Relaxed structures: RuB

Biaxial strain was applied to RuB in the (10-10) plane. Positive strain is tensile. The atoms and the rest of the lattice relaxed, so that the only stress is the imposed one.

RuB (P-6m2), -2% biaxial strain in the (10-10) plane, relaxed in r2SCAN (our DFT code):
{"group": "Amm2", "cell": {"a": 2.788, "b": 2.799, "c": 5.015}, "sites": [["B", "2b", 0.5, 0, 0.332], ["Ru", "2a", 0, 0, 0.0014]]}

RuB (P-6m2), -2% biaxial strain in the (10-10) plane, relaxed in PBEsol (our DFT code):
{"group": "Amm2", "cell": {"a": 2.783, "b": 2.783, "c": 4.988}, "sites": [["B", "2b", 0.5, 0, 0.3318], ["Ru", "2a", 0, 0, 0.0015]]}

RuB (P-6m2), -2% biaxial strain in the (10-10) plane, relaxed in AM05 (VASP):
{"group": "Amm2", "cell": {"a": 2.78, "b": 2.776, "c": 4.976}, "sites": [["B", "2b", 0.5, 0, 0.6682], ["Ru", "2a", 0, 0, 0.9984]]}

RuB (P-6m2), -2% biaxial strain in the (10-10) plane, relaxed in SG4 (VASP):
{"group": "Amm2", "cell": {"a": 2.783, "b": 2.78, "c": 4.983}, "sites": [["B", "2b", 0.5, 0, 0.6682], ["Ru", "2a", 0, 0, 0.9984]]}

RuB (P-6m2), -2% biaxial strain in the (10-10) plane, relaxed in SCAN (VASP):
{"group": "Amm2", "cell": {"a": 2.784, "b": 2.788, "c": 4.991}, "sites": [["B", "2b", 0.5, 0, 0.3317], ["Ru", "2a", 0, 0, 0.0016]]}

RuB (P-6m2), -2% biaxial strain in the (10-10) plane, relaxed in HSE06 (our DFT code):
{"group": "Amm2", "cell": {"a": 2.778, "b": 2.778, "c": 4.974}, "sites": [["B", "2b", 0.5, 0, 0.3318], ["Ru", "2a", 0, 0, 0.0015]]}

RuB (P-6m2), -1% biaxial strain in the (10-10) plane, relaxed in r2SCAN (our DFT code):
{"group": "Amm2", "cell": {"a": 2.817, "b": 2.828, "c": 4.98}, "sites": [["B", "2b", 0.5, 0, 0.3327], ["Ru", "2a", 0, 0, 0.0007]]}

RuB (P-6m2), -1% biaxial strain in the (10-10) plane, relaxed in PBEsol (our DFT code):
{"group": "Amm2", "cell": {"a": 2.811, "b": 2.811, "c": 4.952}, "sites": [["B", "2b", 0.5, 0, 0.3326], ["Ru", "2a", 0, 0, 0.0007]]}

RuB (P-6m2), -1% biaxial strain in the (10-10) plane, relaxed in AM05 (VASP):
{"group": "Amm2", "cell": {"a": 2.808, "b": 2.804, "c": 4.94}, "sites": [["B", "2b", 0.5, 0, 0.3326], ["Ru", "2a", 0, 0, 0.0007]]}

RuB (P-6m2), -1% biaxial strain in the (10-10) plane, relaxed in SG4 (VASP):
{"group": "Amm2", "cell": {"a": 2.811, "b": 2.808, "c": 4.946}, "sites": [["B", "2b", 0.5, 0, 0.6674], ["Ru", "2a", 0, 0, 0.9993]]}

RuB (P-6m2), -1% biaxial strain in the (10-10) plane, relaxed in SCAN (VASP):
{"group": "Amm2", "cell": {"a": 2.813, "b": 2.816, "c": 4.958}, "sites": [["B", "2b", 0.5, 0, 0.3325], ["Ru", "2a", 0, 0, 0.0008]]}

RuB (P-6m2), -1% biaxial strain in the (10-10) plane, relaxed in HSE06 (our DFT code):
{"group": "Amm2", "cell": {"a": 2.806, "b": 2.806, "c": 4.941}, "sites": [["B", "2b", 0.5, 0, 0.3326], ["Ru", "2a", 0, 0, 0.0007]]}

RuB (P-6m2), +1% biaxial strain in the (10-10) plane, relaxed in r2SCAN (our DFT code):
{"group": "Amm2", "cell": {"a": 2.873, "b": 2.885, "c": 4.917}, "sites": [["B", "2b", 0.5, 0, 0.6661], ["Ru", "2a", 0, 0, 0.0006]]}

RuB (P-6m2), +1% biaxial strain in the (10-10) plane, relaxed in PBEsol (our DFT code):
{"group": "Amm2", "cell": {"a": 2.868, "b": 2.868, "c": 4.887}, "sites": [["B", "2b", 0.5, 0, 0.666], ["Ru", "2a", 0, 0, 0.0006]]}

RuB (P-6m2), +1% biaxial strain in the (10-10) plane, relaxed in AM05 (VASP):
{"group": "Amm2", "cell": {"a": 2.865, "b": 2.861, "c": 4.875}, "sites": [["B", "2b", 0.5, 0, 0.334], ["Ru", "2a", 0, 0, 0.9993]]}

RuB (P-6m2), +1% biaxial strain in the (10-10) plane, relaxed in SG4 (VASP):
{"group": "Amm2", "cell": {"a": 2.868, "b": 2.865, "c": 4.882}, "sites": [["B", "2b", 0.5, 0, 0.666], ["Ru", "2a", 0, 0, 0.0007]]}

RuB (P-6m2), +1% biaxial strain in the (10-10) plane, relaxed in SCAN (VASP):
{"group": "Amm2", "cell": {"a": 2.87, "b": 2.873, "c": 4.896}, "sites": [["B", "2b", 0.5, 0, 0.3342], ["Ru", "2a", 0, 0, 0.9992]]}

RuB (P-6m2), +1% biaxial strain in the (10-10) plane, relaxed in HSE06 (our DFT code):
{"group": "Amm2", "cell": {"a": 2.863, "b": 2.863, "c": 4.879}, "sites": [["B", "2b", 0.5, 0, 0.666], ["Ru", "2a", 0, 0, 0.0006]]}

RuB (P-6m2), +2% biaxial strain in the (10-10) plane, relaxed in r2SCAN (our DFT code):
{"group": "Amm2", "cell": {"a": 2.902, "b": 2.914, "c": 4.887}, "sites": [["B", "2b", 0.5, 0, 0.3343], ["Ru", "2a", 0, 0, 0.999]]}

RuB (P-6m2), +2% biaxial strain in the (10-10) plane, relaxed in PBEsol (our DFT code):
{"group": "Amm2", "cell": {"a": 2.896, "b": 2.897, "c": 4.856}, "sites": [["B", "2b", 0.5, 0, 0.3345], ["Ru", "2a", 0, 0, 0.9988]]}

RuB (P-6m2), +2% biaxial strain in the (10-10) plane, relaxed in AM05 (VASP):
{"group": "Amm2", "cell": {"a": 2.893, "b": 2.889, "c": 4.844}, "sites": [["B", "2b", 0.5, 0, 0.3346], ["Ru", "2a", 0, 0, 0.9988]]}

RuB (P-6m2), +2% biaxial strain in the (10-10) plane, relaxed in SG4 (VASP):
{"group": "Amm2", "cell": {"a": 2.897, "b": 2.893, "c": 4.851}, "sites": [["B", "2b", 0.5, 0, 0.6654], ["Ru", "2a", 0, 0, 0.0012]]}

RuB (P-6m2), +2% biaxial strain in the (10-10) plane, relaxed in SCAN (VASP):
{"group": "Amm2", "cell": {"a": 2.898, "b": 2.902, "c": 4.867}, "sites": [["B", "2b", 0.5, 0, 0.6655], ["Ru", "2a", 0, 0, 0.0012]]}

RuB (P-6m2), +2% biaxial strain in the (10-10) plane, relaxed in HSE06 (our DFT code):
{"group": "Amm2", "cell": {"a": 2.891, "b": 2.891, "c": 4.851}, "sites": [["B", "2b", 0.5, 0, 0.6655], ["Ru", "2a", 0, 0, 0.0012]]}

RuB (P-6m2), +2% biaxial strain in the (10-10) plane, relaxed in optB88-vdW (CP2K):
{"group": "Amm2", "cell": {"a": 2.925, "b": 2.941, "c": 4.931}, "sites": [["B", "2b", 0.5, 0, 0.6656], ["Ru", "2a", 0, 0, 0.001]]}

RuB (P-6m2), +2% biaxial strain in the (10-10) plane, other dimensions held, relaxed in r2SCAN (our DFT code):
{"group": "Amm2", "cell": {"a": 2.902, "b": 2.914, "c": 4.948}, "sites": [["B", "2b", 0.5, 0, 0.3339], ["Ru", "2a", 0, 0, 0.9994]]}

RuB (P-6m2), +2% biaxial strain in the (10-10) plane, other dimensions held, relaxed in PBEsol (our DFT code):
{"group": "Amm2", "cell": {"a": 2.896, "b": 2.897, "c": 4.919}, "sites": [["B", "2b", 0.5, 0, 0.334], ["Ru", "2a", 0, 0, 0.9993]]}

RuB (P-6m2), +2% biaxial strain in the (10-10) plane, other dimensions held, relaxed in AM05 (VASP):
{"group": "Amm2", "cell": {"a": 2.893, "b": 2.889, "c": 4.907}, "sites": [["B", "2b", 0.5, 0, 0.334], ["Ru", "2a", 0, 0, 0.9993]]}

RuB (P-6m2), +2% biaxial strain in the (10-10) plane, other dimensions held, relaxed in SG4 (VASP):
{"group": "Amm2", "cell": {"a": 2.897, "b": 2.893, "c": 4.913}, "sites": [["B", "2b", 0.5, 0, 0.666], ["Ru", "2a", 0, 0, 0.0007]]}

RuB (P-6m2), +2% biaxial strain in the (10-10) plane, other dimensions held, relaxed in SCAN (VASP):
{"group": "Amm2", "cell": {"a": 2.898, "b": 2.902, "c": 4.928}, "sites": [["B", "2b", 0.5, 0, 0.6663], ["Ru", "2a", 0, 0, 0.0004]]}

RuB (P-6m2), +2% biaxial strain in the (10-10) plane, other dimensions held, relaxed in HSE06 (our DFT code):
{"group": "Amm2", "cell": {"a": 2.891, "b": 2.891, "c": 4.909}, "sites": [["B", "2b", 0.5, 0, 0.666], ["Ru", "2a", 0, 0, 0.0007]]}
